Relaxed point defects in Pb4Sn2Sb2O13 (C2221)

Each is one defect in a periodic cell, named by the atoms that it adds and removes. Nearby atoms may have rearranged, and its site needn't be the most stable one. Unless it was free, the lattice is the bulk crystal's, which may come from another functional.

Sb in place of one O atom (O51Pb16Sb9Sn8, charge +1), loosely relaxed in r2SCAN:
84
Lattice="0 -10.6005 0 -10.6025 0 0 0 0 -10.618" pbc="T T T"
O -7.981 -8.483 -10.566
O -4.878 -5.326 -10.6
O -0.601 -5.325 -10.593
O -6.043 -0.02 -10.608
O -7.959 -5.367 -10.529
O -2.704 -3.311 -10.493
O -5.312 -8.042 -10.057
O -0.035 -2.703 -10.002
Pb -1.293 -9.566 -9.489
Sb -6.653 -9.273 -9.298
Sn -3.997 -6.637 -9.285
Pb -6.562 -4.036 -9.26
Sb -1.337 -3.989 -9.259
Pb -9.267 -6.702 -9.228
Sn -9.27 -1.337 -9.242
Pb -4.151 -1.599 -8.864
O -7.928 -10.568 -8.475
O -2.579 -5.333 -8.486
O -5.31 -9.996 -7.988
O -3.192 -8.002 -7.975
O -7.364 -7.941 -8.021
O -10.593 -4.689 -7.954
O -2.073 -2.678 -7.957
O -0.079 -0.464 -8.029
O -5.286 -5.814 -7.948
O -8.534 -2.633 -7.876
O -8.026 -5.298 -7.401
O -2.788 -0.078 -7.409
Sb -3.979 -9.266 -6.669
Pb -9.36 -9.243 -6.665
Pb -1.369 -6.75 -6.73
Sn -6.615 -6.621 -6.641
Pb -4.023 -4.054 -6.616
Sb -9.269 -3.973 -6.634
Pb -6.68 -1.345 -6.647
Sn -1.325 -1.32 -6.611
O -5.276 -8.005 -5.899
O -10.593 -2.716 -5.882
O -4.756 -10.594 -5.354
O -7.964 -10.502 -5.369
O -2.629 -8.512 -5.417
O -2.561 -5.339 -5.366
O -0.462 -10.581 -5.339
O -7.961 -7.387 -5.279
O -10.009 -5.266 -5.268
O -5.783 -5.301 -5.305
O -7.943 -3.212 -5.349
O -2.626 -2.094 -5.153
O -10.581 -7.877 -4.739
O -5.233 -2.605 -4.682
Pb -9.249 -1.297 -4.074
Sn -1.309 -9.265 -4.001
Pb -6.651 -9.208 -3.994
Sb -9.264 -6.635 -3.984
Pb -4.022 -6.554 -4.04
Sn -6.605 -3.978 -3.973
Pb -1.234 -4.009 -4.045
Sb -4.003 -1.256 -4
O -2.792 -10.494 -3.324
O -7.991 -5.326 -3.21
O -0.004 -10.066 -2.655
O -8.519 -7.929 -2.698
O -5.235 -4.756 -2.683
O -5.372 -0.578 -2.673
O -2.057 -7.908 -2.643
O -10.583 -5.921 -2.638
O -7.403 -2.661 -2.616
O -3.287 -2.248 -2.305
O -2.566 -5.252 -2.115
O -7.947 -0.027 -2.132
Pb -4.131 -8.759 -1.584
Pb -0.56 -1.491 -1.488
Sn -9.275 -9.239 -1.35
Pb -6.612 -6.596 -1.324
Sb -1.336 -6.614 -1.332
Pb -9.183 -4.03 -1.327
Sn -4.001 -4.014 -1.274
Sb -6.694 -1.336 -1.325
Sb -3.156 -0.722 -0.792
O -5.386 -2.617 -0.562
O -0.082 -7.941 -0.532
O -2.735 -7.367 -0.132
O -8.015 -2.119 -0.051
O -10.063 -0.033 -0.027

Sb in place of one O atom (O51Pb16Sb9Sn8, charge +3), loosely relaxed in r2SCAN:
84
Lattice="0 -10.6005 0 -10.6025 0 0 0 0 -10.618" pbc="T T T"
O -5.811 -10.556 -10.591
O -0.632 -5.371 -10.585
O -4.825 -5.345 -10.587
O -10.14 -0.018 -10.561
O -7.896 -8.534 -10.53
O -2.65 -3.222 -10.518
O -0.002 -2.733 -10.088
O -5.151 -8.153 -9.938
Pb -9.213 -6.679 -9.28
Pb -6.556 -4.017 -9.278
Sb -1.293 -3.99 -9.287
Sn -9.272 -1.374 -9.283
Sb -6.656 -9.323 -9.204
Sn -3.951 -6.553 -9.189
Pb -3.881 -1.459 -9.163
Pb -1.202 -9.361 -9.107
O -2.552 -5.276 -8.461
O -7.901 -0.034 -8.474
O -7.322 -7.956 -7.995
O -10.583 -4.709 -7.957
O -2.03 -2.644 -8.021
O -0.003 -0.547 -7.966
O -5.283 -10.045 -7.922
O -3.19 -7.96 -7.869
O -5.292 -5.807 -7.919
O -8.518 -2.676 -7.905
O -2.68 -10.597 -7.365
O -7.994 -5.313 -7.393
Pb -9.413 -9.348 -6.706
Pb -4.016 -3.888 -6.7
Pb -6.705 -1.433 -6.659
Sb -3.961 -9.28 -6.607
Sn -6.593 -6.635 -6.603
Pb -1.303 -6.593 -6.634
Sb -9.25 -4.002 -6.636
Sn -1.29 -1.355 -6.612
O -10.571 -2.748 -5.872
O -5.28 -8.042 -5.841
O -2.553 -5.088 -5.41
O -8.147 -0.139 -5.422
O -9.998 -5.303 -5.282
O -5.779 -5.267 -5.301
O -7.962 -3.218 -5.331
O -2.619 -2.161 -5.269
O -0.411 -0.041 -5.311
O -2.681 -8.602 -5.21
O -7.958 -7.377 -5.24
O -4.626 -0.006 -5.204
O -10.55 -7.908 -4.743
O -5.262 -2.65 -4.741
Pb -7.064 -9.276 -4.058
Pb -4.003 -6.174 -4.051
Sn -1.16 -9.329 -3.963
Sb -9.282 -6.629 -3.954
Sn -6.634 -3.975 -3.962
Sb -3.931 -1.469 -3.966
Pb -9.37 -1.448 -3.999
Pb -1.249 -3.897 -3.948
Pb -4.217 -9.016 -3.229
O -7.989 -5.347 -3.155
O -2.653 -0.085 -3.237
O -8.571 -7.987 -2.684
O -3.153 -2.735 -2.683
O -10.553 -10.209 -2.593
O -0.014 -5.95 -2.642
O -5.303 -4.772 -2.619
O -7.346 -2.651 -2.588
O -5.207 -0.681 -2.625
O -2.006 -8.092 -2.544
O -2.602 -5.384 -2.042
O -7.84 -0.011 -2.037
Pb -6.55 -6.581 -1.385
Sn -9.267 -9.31 -1.263
Sb -1.322 -6.699 -1.322
Sn -3.964 -3.999 -1.27
Pb -9.21 -3.941 -1.334
Sb -6.577 -1.343 -1.321
Pb -1.256 -1.207 -1.226
O -0.014 -7.928 -0.519
O -5.267 -2.578 -0.523
Sb -3.862 -9.288 -0.364
O -2.722 -7.475 -0.007
O -7.907 -5.314 -0.023
O -7.9 -2.082 -0.022

Sb in place of one O atom (O51Pb16Sb9Sn8, charge +5), loosely relaxed in r2SCAN:
84
Lattice="0 -10.6005 0 -10.6025 0 0 0 0 -10.618" pbc="T T T"
O -7.923 -8.495 -10.569
O -7.968 -5.348 -10.599
O -4.891 -5.337 -10.567
O -5.241 -8.045 -10.025
O -0.025 -2.646 -10.037
Pb -1.337 -9.465 -9.408
Sb -6.605 -9.261 -9.283
Sb -1.338 -3.916 -9.301
Pb -9.243 -6.699 -9.218
Sn -3.978 -6.609 -9.232
Pb -6.602 -4.077 -9.216
Sn -9.268 -1.301 -9.237
Pb -4.097 -1.447 -8.593
O -7.864 -10.575 -8.507
O -2.608 -5.219 -8.528
O -5.248 -9.953 -7.961
O -7.337 -7.926 -8.023
O -0.01 -4.633 -7.966
O -2.045 -2.552 -8.046
O -0.038 -0.371 -8.014
O -3.125 -7.957 -7.93
O -5.284 -5.792 -7.922
O -8.539 -2.595 -7.858
O -7.996 -5.257 -7.42
O -2.753 -0.026 -7.38
Pb -1.316 -6.674 -6.679
Pb -9.357 -9.227 -6.629
Sb -3.951 -9.199 -6.623
Sn -6.622 -6.611 -6.632
Pb -4.072 -4.089 -6.633
Sb -9.274 -3.963 -6.641
Pb -6.754 -1.391 -6.647
Sn -1.247 -1.297 -6.624
O -5.263 -7.962 -5.873
O -10.566 -2.696 -5.863
O -7.997 -10.597 -5.35
O -2.659 -5.33 -5.358
O -0.441 -10.589 -5.29
O -4.713 -10.547 -5.324
O -2.626 -8.508 -5.335
O -10.004 -5.273 -5.286
O -5.752 -5.277 -5.304
O -7.945 -3.184 -5.339
O -2.603 -2.115 -5.273
O -7.933 -7.393 -5.249
O -10.583 -7.872 -4.715
O -5.287 -2.543 -4.709
Pb -4.07 -6.585 -4.068
Pb -9.293 -1.344 -4.078
Sb -3.938 -1.292 -4.134
Sn -1.299 -9.28 -3.958
Pb -6.702 -9.182 -4.022
Sb -9.262 -6.625 -3.979
Sn -6.599 -3.96 -3.963
Pb -1.269 -4.013 -4.045
O -7.993 -5.305 -3.188
O -2.72 -0.058 -3.17
O -8.502 -7.911 -2.686
O -5.287 -4.805 -2.661
O -10.585 -10.061 -2.616
O -10.552 -5.91 -2.62
O -7.345 -2.637 -2.581
O -2.02 -7.979 -2.545
O -3.306 -2.521 -2.546
O -5.139 -0.648 -2.476
O -2.547 -5.35 -2.155
O -7.903 -10.579 -2.131
Pb -0.617 -1.409 -1.479
Pb -4.047 -8.634 -1.445
Pb -6.67 -6.607 -1.366
Pb -9.224 -4.042 -1.353
Sn -9.262 -9.211 -1.326
Sb -1.275 -6.617 -1.314
Sn -3.964 -4.203 -1.301
Sb -6.768 -1.301 -1.289
Sb -3.693 -1.188 -1.101
O -5.18 -2.468 -0.629
O -0.033 -7.905 -0.463
O -2.7 -7.338 -0.088
O -0.611 -5.25 -0.01
O -2.704 -3.159 -0.018
O -7.97 -2.12 -0.006
O -10.106 -0.033 -0.045
O -5.886 -0.029 0.001

Sb in place of one O atom (O51Pb16Sb9Sn8, charge +7), loosely relaxed in r2SCAN:
84
Lattice="0 -10.6005 0 -10.6025 0 0 0 0 -10.618" pbc="T T T"
O -7.936 -5.492 -10.608
O -4.775 -5.344 -10.572
O -2.568 -0.007 -10.578
O -7.929 -8.473 -10.52
O -2.788 -3.218 -10.515
O -0.138 -2.741 -10.182
O -5.249 -8.093 -10.093
Sn -9.605 -1.314 -9.392
Pb -1.244 -9.225 -9.278
Pb -9.403 -6.733 -9.288
Sn -3.871 -6.706 -9.302
Pb -6.476 -4.682 -9.264
Sb -1.356 -4.008 -9.313
Sb -6.641 -9.007 -9.15
Sb -6.713 -1.882 -9.107
Pb -3.613 -1.348 -9.146
O -7.647 -0.142 -8.96
O -2.568 -5.315 -8.491
O -10.516 -4.627 -8.054
O -8.49 -2.539 -8.148
O -5.365 -9.943 -7.958
O -5.328 -5.972 -8.003
O -2.02 -2.639 -8.032
O -0.036 -0.436 -7.968
O -3.187 -7.979 -7.907
O -7.48 -7.886 -7.88
O -7.877 -5.201 -7.475
O -2.726 -0.001 -7.406
Pb -1.288 -6.661 -6.685
Sb -9.216 -3.931 -6.716
Sb -3.971 -9.259 -6.644
Pb -3.953 -4.007 -6.609
Sn -1.297 -1.309 -6.627
Pb -9.374 -9.244 -6.482
Sn -6.614 -6.609 -6.503
Pb -6.483 -1.317 -6.228
O -10.505 -2.67 -5.977
O -5.265 -8.008 -5.863
O -7.851 -3.16 -5.496
O -9.901 -5.272 -5.374
O -2.617 -5.343 -5.36
O -0.481 -10.577 -5.329
O -2.678 -8.509 -5.323
O -2.64 -2.15 -5.293
O -4.697 -0.054 -5.339
O -7.953 -7.421 -5.225
O -5.714 -5.298 -5.224
O -7.902 -0.002 -5.201
O -10.576 -7.88 -4.756
O -5.302 -2.573 -4.744
Pb -3.917 -6.767 -4.071
Sn -1.296 -9.28 -3.985
Sb -9.275 -6.617 -3.994
Sn -6.643 -3.987 -3.985
Pb -1.299 -3.991 -4.036
Sb -3.902 -1.371 -3.975
Pb -9.494 -1.312 -4.047
Pb -6.642 -9.149 -3.897
O -7.993 -5.323 -3.207
O -2.693 -0.033 -3.211
O -7.64 -2.564 -2.834
O -10.552 -10.074 -2.69
O -8.508 -7.887 -2.666
O -0.01 -5.899 -2.69
O -3.228 -2.681 -2.679
O -5.32 -0.692 -2.737
O -2.078 -8 -2.609
O -2.6 -5.39 -2.18
O -5.656 -4.249 -2.204
O -7.78 -10.437 -2.02
Sb -6.772 -1.383 -1.645
Pb -6.606 -6.625 -1.525
Pb -1.276 -1.266 -1.45
Pb -3.844 -9.248 -1.364
Sb -1.324 -6.666 -1.372
Sn -3.868 -4.091 -1.362
Sn -9.291 -9.228 -1.332
Pb -9.341 -4.102 -1.337
O -10.573 -7.833 -0.573
O -10.187 -10.551 -0.069
O -2.627 -7.455 -0.093
O -7.968 -2.109 -0.077
O -5.592 -1.293 -0.092
O -0.646 -5.306 -0.048

Sb in place of one O atom (O51Pb16Sb9Sn8, charge -1), relaxed in r2SCAN:
84
Lattice="0 -10.6005 0 -10.6025 0 0 0 0 -10.618" pbc="T T T"
O -7.964 -8.487 -10.57
O -2.689 -3.295 -10.527
O -5.323 -8.014 -10.062
O -0.018 -2.722 -10.041
Sb -6.636 -9.27 -9.297
Pb -9.224 -6.662 -9.277
Sn -3.988 -6.625 -9.298
Pb -6.576 -4.024 -9.281
Sb -1.333 -3.984 -9.284
Sn -9.283 -1.324 -9.29
Pb -1.006 -9.094 -9.092
Pb -4.153 -1.669 -8.992
O -7.894 -10.582 -8.497
O -2.581 -5.309 -8.488
O -5.307 -9.996 -7.969
O -7.365 -7.943 -8.019
O -5.296 -5.815 -7.963
O -10.596 -4.692 -7.966
O -2.064 -2.67 -7.991
O -10.596 -0.509 -7.959
O -3.222 -7.965 -7.932
O -8.535 -2.649 -7.916
O -8.008 -5.286 -7.409
O -2.729 -0.019 -7.341
Pb -9.329 -9.3 -6.638
Sb -3.971 -9.276 -6.645
Pb -1.352 -6.673 -6.646
Sn -6.613 -6.624 -6.642
Sb -9.272 -3.97 -6.643
Pb -4.041 -4.031 -6.622
Pb -6.663 -1.371 -6.644
Sn -1.313 -1.321 -6.632
O -5.289 -8.019 -5.89
O -10.587 -2.719 -5.886
O -2.646 -8.493 -5.369
O -7.946 -3.219 -5.361
O -7.954 -10.595 -5.323
O -7.945 -7.386 -5.263
O -9.991 -5.303 -5.313
O -5.782 -5.304 -5.311
O -2.654 -5.304 -5.311
O -2.647 -2.114 -5.257
O -4.731 -0.004 -5.314
O -0.453 0 -5.314
O -10.589 -7.885 -4.737
O -5.289 -2.587 -4.734
Sn -1.315 -9.283 -3.989
Pb -6.671 -9.231 -3.994
Sb -9.272 -6.635 -3.982
Pb -4.037 -6.577 -4.001
Sn -6.614 -3.981 -3.982
Pb -1.353 -3.937 -3.974
Pb -9.312 -1.309 -3.999
Sb -3.97 -1.33 -3.982
O -2.731 -10.588 -3.287
O -8.007 -5.32 -3.217
O -10.597 -10.098 -2.666
O -8.534 -7.957 -2.711
O -10.598 -5.915 -2.659
O -5.297 -4.792 -2.661
O -3.221 -2.643 -2.696
O -5.303 -0.609 -2.656
O -2.073 -7.934 -2.633
O -7.366 -2.658 -2.61
O -2.581 -5.296 -2.133
O -7.897 -0.026 -2.137
Pb -4.193 -8.951 -1.639
Pb -0.991 -1.497 -1.534
Sn -9.282 -9.283 -1.335
Pb -6.578 -6.577 -1.343
Sb -1.336 -6.624 -1.34
Sn -3.988 -3.978 -1.327
Pb -9.233 -3.94 -1.343
Sb -6.636 -1.333 -1.33
O -0.02 -7.885 -0.582
O -5.325 -2.591 -0.563
O -2.683 -7.309 -0.087
O -7.962 -2.116 -0.055
O -5.989 -10.591 -0.016
Sb -2.732 -10.592 -0.011
O -7.94 -5.3 -0.01
O -4.859 -5.302 -0.004
O -0.588 -5.301 -0.005
O -10.049 -0.006 -0.006

Sb in place of one O atom (O51Pb16Sb9Sn8, charge +2, atomic moments summing to 0.5 μB), loosely relaxed in r2SCAN:
84
Lattice="0 -10.6005 0 -10.6025 0 0 0 0 -10.618" pbc="T T T"
O -5.832 -10.55 -10.581
O -0.622 -5.379 -10.586
O -4.826 -5.324 -10.597
O -10.074 -0.016 -10.571
O -7.919 -8.522 -10.535
O -2.65 -3.262 -10.521
O -10.59 -2.75 -10.065
O -5.225 -8.095 -9.967
Pb -9.236 -6.665 -9.28
Pb -6.566 -4.005 -9.277
Sb -1.284 -4.005 -9.285
Sn -9.259 -1.384 -9.286
Pb -1.097 -9.442 -9.156
Sb -6.685 -9.306 -9.203
Sn -3.961 -6.54 -9.204
Pb -3.817 -1.533 -9.15
O -2.555 -5.278 -8.464
O -7.908 -0.03 -8.471
O -7.362 -7.952 -7.985
O -10.578 -4.707 -7.953
O -2.016 -2.653 -8.016
O -10.595 -0.562 -7.969
O -5.306 -10.008 -7.921
O -3.226 -7.947 -7.883
O -5.309 -5.793 -7.937
O -8.515 -2.677 -7.902
O -8.001 -5.303 -7.4
O -2.682 -0.007 -7.371
Pb -9.392 -9.326 -6.678
Pb -1.332 -6.655 -6.656
Pb -4.02 -3.918 -6.678
Pb -6.675 -1.411 -6.663
Sb -3.958 -9.276 -6.599
Sn -6.604 -6.624 -6.62
Sb -9.254 -3.992 -6.624
Sn -1.287 -1.348 -6.606
O -5.286 -8.021 -5.851
O -10.575 -2.741 -5.862
O -2.584 -5.155 -5.422
O -8.096 -0.101 -5.426
O -2.633 -8.551 -5.298
O -9.991 -5.303 -5.279
O -5.779 -5.275 -5.311
O -7.953 -3.218 -5.333
O -2.628 -2.158 -5.278
O -4.665 -0.033 -5.274
O -0.416 -0.03 -5.313
O -7.951 -7.374 -5.249
O -5.27 -2.649 -4.751
O -10.539 -7.904 -4.749
Pb -6.929 -9.239 -4.111
Pb -4.036 -6.318 -4.1
Sn -1.2 -9.299 -3.996
Sb -9.274 -6.629 -3.954
Sn -6.63 -3.981 -3.964
Pb -9.359 -1.393 -3.962
Sb -3.951 -1.436 -4.005
Pb -1.278 -3.923 -3.94
O -2.683 -0.049 -3.284
O -7.992 -5.338 -3.164
Pb -4.203 -9.037 -2.793
O -8.533 -7.97 -2.689
O -3.188 -2.702 -2.702
O -5.23 -0.666 -2.652
O -10.568 -10.147 -2.626
O -2.028 -8.038 -2.595
O -0.01 -5.959 -2.634
O -5.302 -4.794 -2.638
O -7.337 -2.655 -2.586
O -7.835 -0.014 -2.055
O -2.597 -5.378 -2.05
Pb -6.561 -6.576 -1.369
Sn -9.26 -9.302 -1.302
Sb -1.334 -6.7 -1.319
Sn -3.971 -3.999 -1.306
Pb -9.235 -3.921 -1.338
Sb -6.58 -1.341 -1.322
Pb -1.271 -1.248 -1.275
O -0.025 -7.94 -0.538
O -5.255 -2.566 -0.542
Sb -3.803 -9.4 -0.023
O -2.726 -7.477 -0.004
O -7.918 -5.309 -0.005
O -7.891 -2.094 -0.024

Sb in place of one O atom (O51Pb16Sb9Sn8, charge +4, atomic moments summing to 0.5 μB), loosely relaxed in r2SCAN:
84
Lattice="0 -10.6005 0 -10.6025 0 0 0 0 -10.618" pbc="T T T"
O -7.945 -8.501 -10.568
O -7.981 -5.322 -10.551
O -4.871 -5.285 -10.567
O -0.584 -5.294 -10.603
O -2.648 -3.215 -10.561
O -7.943 -2.134 -10.609
O -5.275 -8.007 -10.031
O -10.593 -2.687 -10
Pb -1.313 -9.503 -9.388
Sb -6.611 -9.258 -9.293
Sb -1.314 -3.967 -9.274
Pb -9.263 -6.715 -9.225
Sn -3.982 -6.596 -9.244
Pb -6.609 -4.063 -9.183
Sn -9.243 -1.317 -9.221
Pb -3.971 -1.5 -8.728
O -7.854 -10.583 -8.504
O -2.583 -5.268 -8.491
O -5.234 -9.977 -8.011
O -7.34 -7.945 -8.01
O -2.019 -2.61 -7.999
O -0.02 -0.414 -7.997
O -3.148 -7.961 -7.942
O -5.287 -5.796 -7.924
O -10.59 -4.67 -7.945
O -8.519 -2.625 -7.86
O -7.986 -5.269 -7.411
O -2.725 -0.036 -7.388
Sb -3.956 -9.222 -6.654
Pb -1.319 -6.709 -6.686
Pb -6.719 -1.37 -6.651
Pb -9.341 -9.232 -6.626
Sn -6.616 -6.624 -6.629
Pb -4.049 -4.088 -6.643
Sb -9.258 -3.973 -6.622
Sn -1.237 -1.309 -6.611
O -5.269 -7.992 -5.882
O -10.558 -2.709 -5.858
O -4.731 -10.585 -5.381
O -2.622 -5.324 -5.371
O -7.982 -10.584 -5.338
O -0.456 -10.596 -5.274
O -2.636 -8.533 -5.349
O -7.941 -7.399 -5.253
O -10.001 -5.283 -5.275
O -5.756 -5.295 -5.297
O -7.938 -3.199 -5.33
O -2.599 -2.128 -5.275
O -10.585 -7.885 -4.706
O -5.278 -2.589 -4.74
Sb -3.961 -1.314 -4.175
Pb -4.052 -6.559 -4.062
Pb -6.688 -9.178 -4.01
Sb -9.263 -6.638 -3.973
Sn -6.602 -3.977 -3.963
Pb -1.247 -4.016 -4.037
Pb -9.314 -1.315 -4.031
Sn -1.312 -9.281 -3.949
O -7.992 -5.319 -3.186
O -2.805 -0.019 -3.206
O -8.511 -7.934 -2.689
O -0.038 -10.09 -2.588
O -2.047 -7.951 -2.571
O -10.56 -5.91 -2.624
O -5.261 -4.753 -2.645
O -7.348 -2.67 -2.562
O -5.246 -0.635 -2.605
O -3.303 -2.425 -2.527
O -2.544 -5.303 -2.126
O -7.943 -0.009 -2.144
Pb -4.127 -8.534 -1.476
Sn -9.282 -9.236 -1.328
Pb -6.667 -6.555 -1.346
Sb -1.29 -6.614 -1.319
Sn -3.946 -4.093 -1.278
Pb -9.228 -4.028 -1.339
Pb -0.716 -1.469 -1.34
Sb -6.775 -1.308 -1.302
Sb -3.738 -0.895 -1.233
O -5.117 -2.346 -0.639
O -0.046 -7.914 -0.495
O -5.922 -10.576 -0.064
O -2.718 -7.337 -0.101
O -10.075 -0.049 -0.015

Sb in place of one O atom (O51Pb16Sb9Sn8, charge +6, atomic moments summing to 0.9 μB), loosely relaxed in r2SCAN:
84
Lattice="0 -10.6005 0 -10.6025 0 0 0 0 -10.618" pbc="T T T"
O -2.52 -10.581 -10.616
O -4.75 -5.38 -10.608
O -7.919 -8.471 -10.536
O -2.767 -3.24 -10.524
O -0.122 -2.748 -10.169
O -5.249 -8.103 -10.098
Sn -9.578 -1.328 -9.376
Pb -1.224 -9.225 -9.282
Pb -9.406 -6.734 -9.289
Sn -3.882 -6.704 -9.301
Pb -6.491 -4.648 -9.303
Sb -1.348 -4.015 -9.307
Sb -6.643 -9.014 -9.157
Pb -3.584 -1.339 -9.173
Sb -6.647 -1.826 -9.097
O -7.684 -0.119 -8.935
O -2.559 -5.329 -8.492
O -8.481 -2.551 -8.121
O -5.355 -9.961 -7.976
O -5.327 -5.971 -8.009
O -10.515 -4.643 -8.049
O -2.008 -2.658 -8.022
O -0.032 -0.449 -7.968
O -3.188 -7.99 -7.916
O -7.477 -7.897 -7.886
O -7.898 -5.222 -7.458
O -2.705 -10.596 -7.402
Pb -1.304 -6.656 -6.684
Sb -9.212 -3.934 -6.712
Sb -3.964 -9.271 -6.644
Pb -3.989 -3.997 -6.634
Sn -1.294 -1.319 -6.626
Pb -9.394 -9.229 -6.471
Sn -6.61 -6.604 -6.524
Pb -6.544 -1.28 -6.157
O -10.503 -2.674 -5.968
O -5.268 -8.017 -5.878
O -7.867 -3.19 -5.461
O -9.926 -5.276 -5.368
O -2.643 -5.335 -5.372
O -0.487 -10.585 -5.324
O -2.674 -8.5 -5.328
O -2.632 -2.158 -5.289
O -4.667 -0.046 -5.333
O -7.95 -7.406 -5.232
O -5.709 -5.31 -5.22
O -7.999 -10.543 -5.116
O -10.577 -7.886 -4.748
O -5.282 -2.6 -4.737
Pb -3.923 -6.774 -4.09
Sn -1.305 -9.283 -3.988
Sb -9.277 -6.613 -4
Sn -6.635 -3.99 -3.978
Pb -1.304 -3.993 -4.046
Sb -3.902 -1.374 -3.983
Pb -9.524 -1.318 -4.01
Pb -6.666 -9.129 -3.88
O -7.995 -5.322 -3.21
O -2.687 -0.043 -3.208
O -7.621 -2.557 -2.818
O -5.335 -0.681 -2.778
O -10.568 -10.069 -2.679
O -8.52 -7.89 -2.674
O -0.006 -5.907 -2.683
O -3.235 -2.678 -2.668
O -2.078 -8.002 -2.609
O -2.587 -5.393 -2.195
O -5.654 -4.263 -2.199
O -7.793 -10.435 -2.031
Sb -6.758 -1.358 -1.637
Pb -6.614 -6.64 -1.529
Pb -1.257 -1.268 -1.457
Pb -3.839 -9.258 -1.37
Sb -1.322 -6.672 -1.371
Pb -9.347 -4.116 -1.356
Sn -3.86 -4.108 -1.363
Sn -9.292 -9.229 -1.333
O -10.578 -7.846 -0.572
O -10.165 -10.568 -0.064
O -2.623 -7.457 -0.089
O -7.927 -2.099 -0.061
O -5.581 -1.133 -0.117
O -7.988 -5.529 -0.041
O -0.643 -5.313 -0.047

Sb in place of one Pb atom (O52Pb15Sb9Sn8, charge +1), loosely relaxed in r2SCAN:
84
Lattice="0 -10.6005 0 -10.6025 0 0 0 0 -10.618" pbc="T T T"
O -7.966 -8.511 -10.572
O -4.851 -5.289 -10.614
O -2.649 -3.182 -10.583
O -5.902 -0.011 -10.608
O -10.202 -10.506 -10.52
O -2.42 -0.007 -10.457
O -0.007 -2.704 -10.064
O -5.312 -8.022 -10.049
Sb -1.072 -9.67 -9.271
Sb -6.638 -9.274 -9.291
Pb -9.265 -6.67 -9.297
Sn -3.988 -6.618 -9.293
Pb -6.55 -4.034 -9.289
Sb -1.325 -3.955 -9.291
Sn -9.26 -1.349 -9.301
Pb -3.948 -1.415 -9.247
O -7.917 -10.586 -8.52
O -2.599 -5.268 -8.523
O -0.151 -0.506 -8.117
O -5.296 -9.994 -7.971
O -7.375 -7.956 -8.008
O -5.314 -5.797 -7.977
O -10.6 -4.673 -7.973
O -2.081 -2.632 -8.018
O -3.241 -7.9 -7.891
O -8.557 -2.606 -7.882
O -2.649 -10.526 -7.483
O -8.012 -5.275 -7.42
Sb -3.97 -9.25 -6.659
Pb -1.408 -6.703 -6.72
Pb -9.283 -9.166 -6.553
Sn -6.614 -6.619 -6.647
Sb -9.278 -3.968 -6.637
Pb -4.08 -4.018 -6.648
Pb -6.672 -1.351 -6.632
Sn -1.34 -1.327 -6.616
O -5.302 -8.022 -5.879
O -10.594 -2.699 -5.899
O -2.646 -8.519 -5.358
O -7.954 -3.203 -5.355
O -7.957 -10.558 -5.281
O -7.973 -7.403 -5.288
O -10.007 -5.293 -5.302
O -5.769 -5.304 -5.312
O -2.699 -5.32 -5.345
O -2.661 -2.095 -5.26
O -4.662 -0.007 -5.336
O -0.458 0.001 -5.335
O -10.574 -7.906 -4.735
O -5.294 -2.579 -4.735
Sn -1.311 -9.291 -3.982
Sb -9.279 -6.628 -3.978
Pb -4.055 -6.61 -3.986
Sn -6.615 -3.977 -3.983
Pb -1.368 -3.981 -4.005
Pb -9.335 -1.297 -3.981
Sb -3.978 -1.329 -3.977
Pb -6.629 -9.236 -3.929
O -8.007 -5.322 -3.209
O -2.685 -0.045 -3.182
O -8.527 -7.952 -2.716
O -0.002 -5.925 -2.652
O -5.303 -4.799 -2.66
O -3.228 -2.639 -2.689
O -5.32 -0.594 -2.679
O -0.004 -10.115 -2.639
O -2.071 -7.968 -2.601
O -7.367 -2.652 -2.607
O -2.588 -5.31 -2.119
O -7.914 -0.014 -2.084
Pb -9.23 -3.943 -1.373
Pb -1.297 -1.4 -1.433
Sn -9.299 -9.251 -1.343
Pb -6.547 -6.6 -1.34
Sb -1.338 -6.633 -1.326
Sn -3.994 -3.985 -1.334
Sb -6.625 -1.326 -1.339
Pb -3.851 -9.178 -1.246
O -0.038 -7.899 -0.556
O -5.303 -2.57 -0.576
O -2.691 -7.377 -0.076
O -7.977 -2.078 -0.079
O -7.937 -5.303 -0.024
O -0.611 -5.297 -0.001
